Relaxed surfaces of Zr2CTe (P63/mmc)

Miller indices refer to the conventional cell with roughly a = 3.5 Å, c = 13.1 Å. A slab's termination, or an adsorbate's site, needn't be the most stable one. Unless it was free, the lattice is the bulk crystal's, which may come from another functional.

A (10-10) slab (8 C, 8 Te and 16 Zr atoms), relaxed in LDA:
32
Lattice="3.4914 0 0 0 13.1023 0 0 0 28.1025" pbc="T T F"
Te 1.746 3.276 7.274
Zr 0 1.337 8.753
Zr 0 5.214 8.753
C 1.746 0.16 9.586
C 1.746 6.391 9.586
Zr 0 7.565 10.593
Zr 0 12.088 10.593
Te 0 3.276 10.675
Te 1.746 9.827 11.144
Zr 1.746 1.24 11.671
Zr 1.746 5.311 11.671
C 0 0.035 12.594
C 0 6.516 12.594
Zr 1.746 7.715 13.502
Zr 1.746 11.939 13.502
Te 1.746 3.276 13.732
Te 0 9.827 14.37
Zr 0 1.164 14.6
Zr 0 5.387 14.6
C 1.746 6.586 15.508
C 1.746 13.067 15.508
Zr 0 7.792 16.432
Zr 0 11.862 16.432
Te 0 3.276 16.958
Te 1.746 9.827 17.427
Zr 1.746 1.014 17.509
Zr 1.746 5.537 17.509
C 0 6.712 18.516
C 0 12.942 18.516
Zr 1.746 7.888 19.35
Zr 1.746 11.765 19.35
Te 0 9.827 20.829

A (0001) slab (4 C, 4 Te and 8 Zr atoms), relaxed in LDA:
16
Lattice="3.4914 0 0 0 6.0473 0 0 0 28.1023" pbc="T T F"
Te 1.746 0.942 7.467
Zr 0 1.984 9.595
Zr 1.746 5.092 9.646
C 0 0.025 10.747
C 1.746 3.019 10.74
Zr 0 4.032 11.938
Zr 1.746 1.023 11.961
Te 1.746 5.05 14.047
Te 0 2.026 14.055
Zr 0 4.047 16.141
Zr 1.746 1.008 16.165
C 1.746 3.048 17.355
C 0 6.043 17.362
Zr 0 2.068 18.457
Zr 1.746 5.008 18.508
Te 0 3.966 20.636

A (10-12) slab (8 C, 8 Te and 16 Zr atoms), relaxed in LDA:
32
Lattice="3.4914 0 0 0 14.4305 0 0 0 26.0448" pbc="T T F"
Zr 0 3.943 7.789
Te 0 1.183 8.075
Zr 1.746 13.314 8.767
C 1.746 4.585 8.926
C 0 11.924 9.046
Te 0 8.149 9.073
Zr 1.746 10.414 9.482
Zr 1.746 2.666 10.232
Zr 0 5.267 10.334
Te 1.746 0.017 11.26
Zr 0 12.137 11.378
C 0 3.349 11.645
C 1.746 10.627 11.716
Te 1.746 6.832 11.979
Zr 0 9.146 12.026
Zr 1.746 4.043 12.995
Zr 0 1.518 13.05
Zr 1.746 10.845 14.019
Te 0 13.159 14.066
C 0 9.364 14.329
C 1.746 2.212 14.4
Zr 1.746 7.854 14.667
Te 0 5.543 14.785
Zr 1.746 0.294 15.711
Zr 0 2.895 15.813
Zr 0 9.577 16.563
C 1.746 8.068 16.999
Te 1.746 11.843 16.972
C 0 0.976 17.119
Zr 0 6.677 17.278
Te 1.746 4.378 17.97
Zr 1.746 1.617 18.256

A (11-24) slab (14 C, 14 Te and 28 Zr atoms), relaxed in LDA:
56
Lattice="6.0473 0 0 0 14.8469 0 0 0 25.3417" pbc="T T F"
Te 5.046 0.552 7.69
Zr 4.216 3.172 7.713
Te 1.001 7.976 7.69
Zr 1.831 10.596 7.713
C 6.028 4.006 8.334
C 0.019 11.429 8.334
Zr 1.828 5.093 8.709
Zr 4.22 12.516 8.709
Zr 0.969 2.197 9.156
Zr 5.079 9.62 9.156
Te 4.019 6.999 9.345
Te 2.028 14.422 9.345
C 2.999 3.316 9.59
C 3.048 10.739 9.59
Zr 5.014 4.353 10.28
Zr 1.033 11.776 10.28
Zr 3.996 1.435 10.543
Zr 2.051 8.859 10.543
Te 0.999 6.206 11.113
Te 5.049 13.63 11.113
C 6.033 2.458 11.17
C 0.014 9.882 11.17
Zr 2.017 3.519 11.694
Zr 4.03 10.942 11.694
Zr 1.033 0.632 12.093
Zr 5.014 8.056 12.093
C 3.024 1.676 12.671
Te 3.977 5.388 12.671
C 3.024 9.1 12.671
Te 2.071 12.811 12.671
Zr 5.014 2.72 13.248
Zr 1.033 10.143 13.248
Zr 2.017 7.257 13.648
Zr 4.03 14.68 13.648
C 0.014 0.894 14.172
Te 0.999 4.569 14.229
C 6.033 8.318 14.172
Te 5.049 11.993 14.229
Zr 2.051 1.917 14.799
Zr 3.996 9.34 14.799
Zr 5.014 6.423 15.062
Zr 1.033 13.846 15.062
C 3.048 0.036 15.752
C 2.999 7.46 15.752
Te 4.019 3.777 15.996
Te 2.028 11.2 15.996
Zr 5.079 1.155 16.185
Zr 0.969 8.579 16.185
Zr 1.828 5.683 16.633
Zr 4.22 13.106 16.633
C 6.028 6.77 17.008
C 0.019 14.193 17.008
Zr 1.831 0.18 17.628
Zr 4.216 7.603 17.628
Te 1.001 2.8 17.652
Te 5.046 10.223 17.652

A (11-28) slab (18 C, 18 Te and 36 Zr atoms), relaxed in LDA:
72
Lattice="6.0473 0 0 0 19.1497 0 0 0 26.2582" pbc="T T F"
Te 3.139 5.428 7.125
Te 2.908 15.003 7.125
Zr 1.979 7.899 7.799
Zr 4.068 17.474 7.799
C 0.022 8.577 8.56
C 6.026 18.152 8.56
Zr 5.106 6.686 8.846
Zr 0.941 16.26 8.846
Zr 1.769 0.022 9.207
Zr 4.278 9.596 9.207
Te 0.933 3.114 9.271
Te 5.115 12.689 9.271
C 3.147 7.692 9.665
C 2.9 17.267 9.665
Zr 2.082 5.594 9.969
Zr 3.965 15.169 9.969
Te 3.983 1.718 10.47
Zr 1.08 8.439 10.53
Te 2.064 11.293 10.47
Zr 4.967 18.014 10.53
C 0.096 6.36 10.874
C 5.952 15.935 10.874
Zr 5.103 4.306 11.141
Zr 0.945 13.88 11.141
Zr 4.108 7.183 11.676
Zr 1.939 16.758 11.676
Te 0.959 0.37 11.86
Te 5.089 9.945 11.86
C 3.055 5.125 11.996
C 2.992 14.7 11.996
Zr 2.044 3.081 12.184
Zr 4.004 12.656 12.184
Zr 1.085 5.925 12.916
Zr 4.962 15.5 12.916
C 0 3.872 13.129
Te 2.109 8.66 13.129
C 0 13.447 13.129
Te 3.938 18.234 13.129
Zr 4.962 1.819 13.343
Zr 1.085 11.394 13.343
Zr 4.004 4.663 14.074
Zr 2.044 14.238 14.074
C 2.992 2.619 14.262
C 3.055 12.194 14.262
Te 5.089 7.374 14.398
Te 0.959 16.949 14.398
Zr 1.939 0.561 14.582
Zr 4.108 10.136 14.582
Zr 0.945 3.439 15.117
Zr 5.103 13.013 15.117
C 5.952 1.384 15.384
C 0.096 10.959 15.384
Zr 1.08 8.88 15.729
Zr 4.967 18.455 15.729
Te 2.064 6.026 15.788
Te 3.983 15.601 15.788
Zr 3.965 2.15 16.289
Zr 2.082 11.725 16.289
C 2.9 0.052 16.594
C 3.147 9.627 16.594
Te 5.115 4.63 16.987
Te 0.933 14.205 16.987
Zr 4.278 7.723 17.051
Zr 1.769 17.297 17.051
Zr 0.941 1.059 17.412
Zr 5.106 10.634 17.412
C 0.022 8.742 17.698
C 6.026 18.317 17.698
Zr 1.979 9.42 18.459
Zr 4.068 18.994 18.459
Te 2.908 2.316 19.133
Te 3.139 11.891 19.133

A (10-13) slab (20 C, 20 Te and 40 Zr atoms), relaxed in LDA:
80
Lattice="6.9828 0 0 1.7457 15.9359 0 0 0 27.4301" pbc="T T F"
C 6.984 5.101 7.879
Te 1.743 8.753 8.303
Te 5.24 8.753 8.302
Te 6.985 0.325 8.507
Te 3.49 0.381 8.554
Zr 3.493 3.232 8.673
Zr 6.983 3.175 8.65
Zr 3.492 13.904 8.816
Zr 6.983 13.91 8.82
C 1.742 12.48 8.866
C 5.241 12.479 8.866
Zr 1.656 5.74 8.993
Zr 5.328 5.742 8.988
Zr 3.49 10.913 9.042
Zr 6.984 10.919 9.038
C 1.739 3.628 9.99
C 5.245 3.628 9.992
Zr 1.757 1.51 10.928
Zr 5.227 1.512 10.929
Te 3.492 6.944 10.93
Te 6.983 6.923 10.955
Zr 1.748 12.298 11.187
Zr 5.235 12.297 11.186
C 3.492 10.738 11.279
C 6.983 10.739 11.282
Zr 1.75 9.225 11.361
Zr 5.233 9.224 11.361
Zr 3.491 4.044 11.487
Zr 6.984 4.008 11.519
Te 3.49 14.627 11.459
Te 6.984 14.628 11.46
C 3.492 1.909 12.445
C 6.983 1.891 12.445
Te 1.749 5.219 13.46
Te 5.234 5.216 13.46
Zr 1.745 15.777 13.501
Zr 5.238 15.778 13.499
Zr 3.492 10.582 13.571
Zr 6.983 10.57 13.581
C 1.746 9.051 13.715
C 5.237 9.051 13.715
Zr 3.491 7.532 13.849
Zr 1.747 2.326 13.929
Zr 5.236 2.324 13.931
Zr 6.983 7.52 13.859
Te 1.743 12.884 13.97
Te 5.24 12.886 13.97
C 1.746 0.276 14.985
C 5.236 0.258 14.985
Zr 3.491 14.095 15.911
Zr 6.983 14.059 15.943
Te 3.49 3.474 15.97
Te 6.984 3.476 15.971
C 3.492 7.363 16.148
Zr 1.741 8.878 16.069
Zr 5.242 8.878 16.069
Zr 1.744 5.805 16.243
Zr 5.239 5.806 16.244
C 6.983 7.364 16.151
Zr 3.502 0.655 16.501
Zr 6.972 0.657 16.502
Te 3.491 11.18 16.475
Te 6.982 11.159 16.501
C 1.753 14.475 17.44
C 5.229 14.474 17.438
Zr 3.49 7.184 18.392
Zr 6.984 7.189 18.388
Zr 1.835 12.362 18.437
Zr 5.146 12.36 18.442
Zr 3.491 4.192 18.61
Zr 6.982 4.199 18.615
C 1.749 5.623 18.564
C 5.234 5.624 18.564
Zr 3.492 14.927 18.78
Zr 6.981 14.871 18.757
Te 1.744 1.842 18.923
Te 5.238 1.786 18.876
Te 1.748 9.35 19.127
Te 5.234 9.349 19.128
C 3.49 13.002 19.551

A (11-26) slab (16 C, 16 Te and 32 Zr atoms), relaxed in LDA:
64
Lattice="6.0473 0 0 0 16.7744 0 0 0 27.3664" pbc="T T F"
Te 5.944 0.355 7.482
Zr 1.054 2.895 7.819
C 3.01 3.67 8.479
Te 4.011 7.859 8.597
Zr 3.97 1.832 9.016
Zr 4.804 4.76 8.989
Zr 4.859 10.419 9.1
C 5.936 2.941 9.694
C 3.053 11.135 9.867
Te 0.969 6.599 10.022
Te 2.064 15.111 9.98
Zr 0.933 0.906 10.285
Zr 2.05 9.205 10.335
Zr 1.206 12.133 10.415
Zr 1.95 3.81 10.451
C 0.031 10.232 10.98
C 2.931 1.783 11.062
Te 5.055 13.917 11.401
Te 3.992 5.501 11.57
Zr 5.063 8.21 11.559
Zr 3.954 16.566 11.646
Zr 4.964 2.727 11.753
Zr 4.069 11.117 11.834
C 5.997 0.726 12.368
C 3.02 9.107 12.362
Zr 1.973 7.124 12.899
Zr 0.961 15.515 12.885
Te 0.927 4.406 13.003
Te 2.037 12.78 12.957
Zr 1.948 1.647 13.112
Zr 1.027 10.058 13.12
C 6.019 8.06 13.7
C 2.996 16.435 13.666
Zr 4.051 14.437 14.246
Zr 4.972 6.073 14.255
Te 3.951 3.314 14.364
Te 5.061 11.716 14.409
Zr 4.997 0.597 14.468
Zr 3.985 8.98 14.482
C 2.974 6.995 14.998
C 6.044 15.388 15.005
Zr 1.046 13.378 15.533
Zr 1.94 4.994 15.613
Zr 0.93 7.929 15.721
Te 0.968 2.219 15.797
Zr 2.04 16.285 15.807
Te 2.031 10.578 15.965
C 5.955 5.937 16.305
C 3.055 14.263 16.386
Zr 4.973 3.911 16.916
Zr 4.23 12.362 16.951
Zr 5.073 15.29 17.032
Zr 3.957 6.814 17.081
Te 3.992 1.122 17.344
Te 5.088 9.384 17.387
C 0.029 13.36 17.499
C 2.912 4.78 17.673
Zr 1.835 14.076 18.267
Zr 1.781 2.96 18.377
Zr 0.946 5.889 18.35
Te 0.987 16.636 18.77
C 6.034 4.05 18.888
Zr 4.078 4.825 19.548
Te 2.92 7.365 19.885

A (10-13) slab (10 C, 10 Te and 20 Zr atoms), relaxed in LDA with the first 16 atoms held:
40
Lattice="3.4914 0 0 1.7457 15.9359 0 0 0 26.4373" pbc="T T F"
Zr 1.746 1.558 10.979
Te 3.491 6.932 11.022
Zr 1.746 12.306 11.065
C 3.491 10.773 11.229
Zr 1.746 9.239 11.393
Te 3.491 14.613 11.436
Zr 3.491 4.051 11.479
C 3.491 1.944 12.472
Te 1.746 5.211 13.508
Zr 1.746 15.773 13.465
Zr 3.491 10.585 13.551
C 1.746 9.051 13.715
Zr 3.491 7.518 13.879
Te 1.746 12.892 13.922
Zr 1.746 2.33 13.965
C 1.746 0.223 14.958
C 3.492 5.13 7.917
Te 1.746 8.76 8.31
Te 3.491 0.348 8.539
Zr 3.492 3.221 8.617
C 1.746 12.481 8.775
Zr 3.491 13.917 8.765
Zr 1.746 5.8 8.874
Zr 3.491 10.919 8.978
C 1.746 3.646 9.976
Zr 3.491 14.044 15.905
Te 3.491 3.467 16.01
Zr 1.746 8.877 16.073
C 3.491 7.364 16.18
Zr 1.745 5.804 16.283
Zr 3.491 0.634 16.487
Te 3.491 11.17 16.46
C 1.746 14.488 17.379
Zr 1.745 12.433 18.304
Zr 3.491 7.199 18.422
Zr 3.491 4.2 18.646
C 1.745 5.637 18.606
Zr 3.491 14.875 18.759
Te 1.745 1.775 18.891
Te 1.745 9.401 19.12

A (10-11) slab (8 C, 8 Te and 16 Zr atoms), relaxed in LDA with the first 13 atoms held:
32
Lattice="3.4914 0 0 1.7457 13.4466 0 0 0 27.784" pbc="T T F"
C 3.491 5.024 11.691
Te 1.746 1.605 11.936
Zr 1.746 12.771 12.444
Zr 1.746 5.934 12.935
C 3.491 11.407 13.164
Zr 3.491 3.433 13.392
Zr 1.746 10.043 13.883
Te 3.491 7.762 14.392
C 1.746 4.344 14.637
Te 3.491 0.925 14.883
Zr 3.491 12.091 15.391
Zr 3.491 5.255 15.882
C 1.746 10.727 16.11
Zr 3.492 4.769 7.827
Te 3.491 2.125 8.609
C 1.746 5.675 8.797
Zr 3.491 13.432 9.697
Zr 3.491 6.536 10.085
C 1.746 12.112 10.226
Zr 1.746 4.01 10.442
Zr 3.491 10.776 11
Te 1.746 8.504 11.225
Zr 1.746 2.757 16.372
Zr 3.492 9.33 16.75
Te 1.746 7.076 17.291
C 3.492 3.725 17.61
Te 1.746 0.194 18.069
Zr 1.746 11.359 18.256
Zr 1.746 4.701 18.68
C 3.492 9.955 18.997
Zr 1.746 8.61 19.551
Te 3.492 6.362 20.536

A (11-25) slab (16 C, 16 Te and 32 Zr atoms), relaxed in LDA with the first 24 atoms held:
64
Lattice="6.0473 0 0 3.0237 15.7435 0 0 0 26.5436" pbc="T T F"
C 6.047 5.452 11.132
Zr 8.063 11.868 11.211
Te 7.055 9.146 11.495
Zr 2.016 6.424 11.779
Zr 1.008 3.513 11.938
C 6.047 12.84 11.859
Te 2.016 0.79 12.222
Zr 4.032 13.812 12.506
C 3.024 4.484 12.585
Zr 5.039 10.9 12.664
Te 4.032 8.178 12.948
Zr 5.039 5.456 13.232
C 3.024 11.872 13.311
Zr 4.032 2.545 13.391
Te 8.063 15.566 13.675
C 6.047 3.516 14.038
Zr 7.055 12.844 13.959
Zr 2.016 9.933 14.117
Te 7.055 7.21 14.401
Zr 2.016 4.488 14.685
Zr 1.008 1.577 14.843
C 6.047 10.904 14.764
Te 5.039 14.598 15.127
Zr 4.032 11.876 15.411
Te 4.999 3.889 7.531
Zr 4.201 6.506 7.776
C 8.799 15.579 7.893
Te 6.992 11.138 8.242
Zr 4.097 0.91 8.301
C 6.015 7.269 8.475
Zr 7.977 13.75 8.477
Zr 1.814 8.318 8.972
Te 1.961 2.773 9.118
Zr 7.004 5.391 9.11
C 6.14 14.803 9.08
Zr 4.07 15.724 9.558
C 2.995 6.448 9.66
Te 4.015 10.167 9.839
Zr 5.102 12.812 9.825
Zr 3.994 4.481 10.436
Zr 5.01 7.417 10.443
C 3.05 13.792 10.412
Te 5.055 1.768 10.738
Zr 7.076 14.78 11.178
C 3.044 2.584 15.476
Zr 5.007 8.947 15.469
Te 4.023 6.235 15.887
Zr 4.059 0.598 16.18
Zr 5.077 3.539 16.186
C 3.008 9.977 16.18
Zr 6.994 10.93 16.811
Te 8.087 13.582 16.807
Zr 1.958 8.048 16.921
C 6.073 1.572 16.961
Zr 2.068 2.644 17.501
Te 1.07 5.315 17.564
C 6.031 8.981 17.569
Zr 4.231 15.453 17.648
C 3.046 0.76 18.145
Zr 4.109 9.956 18.114
Zr 5.091 7.165 18.232
Te 5.077 12.554 18.375
Zr 4.861 1.539 18.837
Te 4.069 4.16 19.076

A (20-23) slab (16 C, 16 Te and 32 Zr atoms), relaxed in LDA with the first 31 atoms held:
64
Lattice="3.4914 0 0 1.7457 27.7302 0 0 0 27.8826" pbc="T T F"
Zr 3.491 9.959 11.548
Te 1.746 0.787 11.573
Zr 1.746 19.346 11.597
C 3.491 4.213 11.692
Te 1.746 7.638 11.811
Zr 3.491 16.81 11.786
Zr 1.746 26.196 11.835
C 3.491 24.763 12.406
Zr 1.746 4.986 13.026
Te 3.491 14.158 13.001
Zr 1.746 23.33 12.977
C 1.746 17.583 13.12
Zr 3.491 2.45 13.215
Te 3.491 21.008 13.239
Zr 1.746 11.836 13.264
C 3.491 10.403 13.835
Zr 1.746 8.97 14.405
Te 1.746 27.529 14.43
C 1.746 3.223 14.549
Zr 3.491 18.357 14.455
Zr 1.746 15.82 14.643
Te 3.491 6.649 14.668
Zr 3.491 25.207 14.693
C 1.746 23.774 15.263
Zr 3.491 22.341 15.834
Zr 3.491 3.997 15.883
Te 1.746 13.169 15.859
C 3.491 16.594 15.978
Zr 1.746 1.461 16.072
Zr 3.491 10.847 16.121
Te 1.746 20.019 16.097
Zr 3.491 4.363 7.868
Te 3.491 1.625 8.308
C 1.746 5.196 8.919
Zr 1.746 17.776 9.202
Zr 3.491 27.112 9.188
C 1.746 25.737 9.578
Te 1.746 15.067 9.786
Te 1.746 22.004 10.133
Zr 3.491 24.288 10.204
Zr 1.746 3.342 10.348
Zr 3.491 5.909 10.291
C 3.492 18.542 10.266
Zr 3.491 12.783 10.606
C 1.746 11.382 10.97
C 1.746 9.423 16.658
Zr 3.491 7.961 17.169
Zr 1.746 17.432 17.303
C 3.491 2.291 17.422
Zr 3.491 14.819 17.43
Te 1.746 5.658 17.479
Zr 1.746 24.237 17.472
Te 3.491 26.517 17.524
C 3.492 22.781 18.098
Zr 1.746 21.406 18.482
Zr 1.746 3.138 18.592
C 1.746 15.636 18.767
Zr 1.746 9.821 18.871
Te 3.491 12.115 18.947
Te 3.492 19.129 19.331
C 3.492 8.348 19.471
Zr 3.491 16.395 19.837
Zr 1.746 6.953 19.881
Te 3.492 4.606 20.614

A (11-23) slab (28 C, 28 Te and 56 Zr atoms), relaxed in LDA:
112
Lattice="6.0473 0 0 0 28.2204 0 0 0 26.4032" pbc="T T F"
Te 3.947 9.327 7.334
Zr 4.238 18.482 7.588
Zr 1.152 4.547 7.759
Te 5.033 15.854 7.901
Te 1.999 1.937 7.98
C 0.009 19.363 8.106
C 2.963 5.429 8.318
Zr 1.87 20.439 8.421
Te 3.961 22.529 8.411
Zr 4.854 25.203 8.535
Zr 4.772 6.587 8.553
Zr 1.95 10.972 8.555
C 3.062 26.188 9.01
Te 1 8.437 9.078
C 0.039 11.991 9.065
Zr 0.962 17.653 9.145
Zr 3.984 3.693 9.271
Zr 4.264 13.119 9.281
Zr 1.195 27.294 9.267
C 3.01 18.829 9.448
C 6.004 4.853 9.613
Te 5.049 1.086 9.703
Te 2.029 15.087 9.688
Zr 5.05 10.31 10.02
Zr 5.02 19.96 9.987
Zr 2.113 24.487 10.026
Zr 1.967 5.91 10.24
C 0.062 25.645 10.349
C 3.049 11.463 10.417
Zr 3.998 17.087 10.609
Te 0.966 21.951 10.582
Zr 0.963 3.043 10.732
Te 4.003 7.799 10.92
Zr 1.03 12.568 10.934
Zr 4.08 26.768 10.904
C 6.042 18.178 11.094
C 3.015 4.108 11.248
Te 2.029 0.461 11.54
Te 5.042 14.52 11.535
Zr 2.026 19.297 11.513
Zr 5.069 23.931 11.532
Zr 1.991 9.751 11.643
Zr 5.039 5.231 11.703
C 3.057 24.999 12.019
C 0.004 10.84 12.108
Te 3.991 21.34 12.243
Zr 4.061 2.376 12.333
Zr 1.037 16.472 12.254
Zr 1.038 26.087 12.418
Zr 4.041 11.937 12.467
Te 0.963 7.196 12.557
C 3.018 17.571 12.694
C 0 3.466 12.835
Zr 5.027 18.667 13.096
Zr 2.015 23.268 13.129
Te 2.062 13.912 13.202
Te 5.1 28.022 13.202
Zr 2.015 4.556 13.274
Zr 5.027 9.157 13.307
C 0 24.358 13.569
C 3.018 10.254 13.709
Te 0.963 20.628 13.847
Zr 4.041 15.887 13.937
Zr 1.038 1.738 13.985
Zr 1.037 11.352 14.149
Zr 4.061 25.448 14.07
Te 3.991 6.484 14.16
C 0.004 16.984 14.295
C 3.057 2.826 14.384
Zr 5.039 22.593 14.7
Zr 1.991 18.073 14.76
Zr 5.069 3.893 14.871
Zr 2.026 8.527 14.89
Te 5.042 13.304 14.869
Te 2.029 27.363 14.863
C 3.015 23.717 15.155
C 6.042 9.646 15.309
Zr 4.08 1.056 15.499
Zr 1.03 15.256 15.469
Te 4.003 20.025 15.483
Zr 0.963 24.781 15.671
Te 0.966 5.873 15.821
Zr 3.998 10.737 15.794
C 3.049 16.361 15.987
C 0.062 2.179 16.054
Zr 1.967 21.914 16.164
Zr 2.113 3.337 16.377
Zr 5.02 7.864 16.416
Zr 5.05 17.514 16.383
Te 2.029 12.737 16.715
Te 5.049 26.738 16.7
C 6.004 22.971 16.791
C 3.01 8.995 16.955
Zr 1.195 0.531 17.136
Zr 4.264 14.705 17.123
Zr 3.984 24.132 17.132
Zr 0.962 10.171 17.258
C 0.039 15.834 17.339
Te 1 19.387 17.325
C 3.062 1.636 17.393
Zr 1.95 16.852 17.848
Zr 4.854 2.621 17.868
Zr 4.772 21.238 17.85
Te 3.961 5.295 17.992
Zr 1.87 7.386 17.982
C 2.963 22.395 18.085
C 0.009 8.462 18.297
Te 1.999 25.888 18.423
Te 5.033 11.97 18.502
Zr 1.152 23.277 18.644
Zr 4.238 9.343 18.815
Te 3.947 18.497 19.069
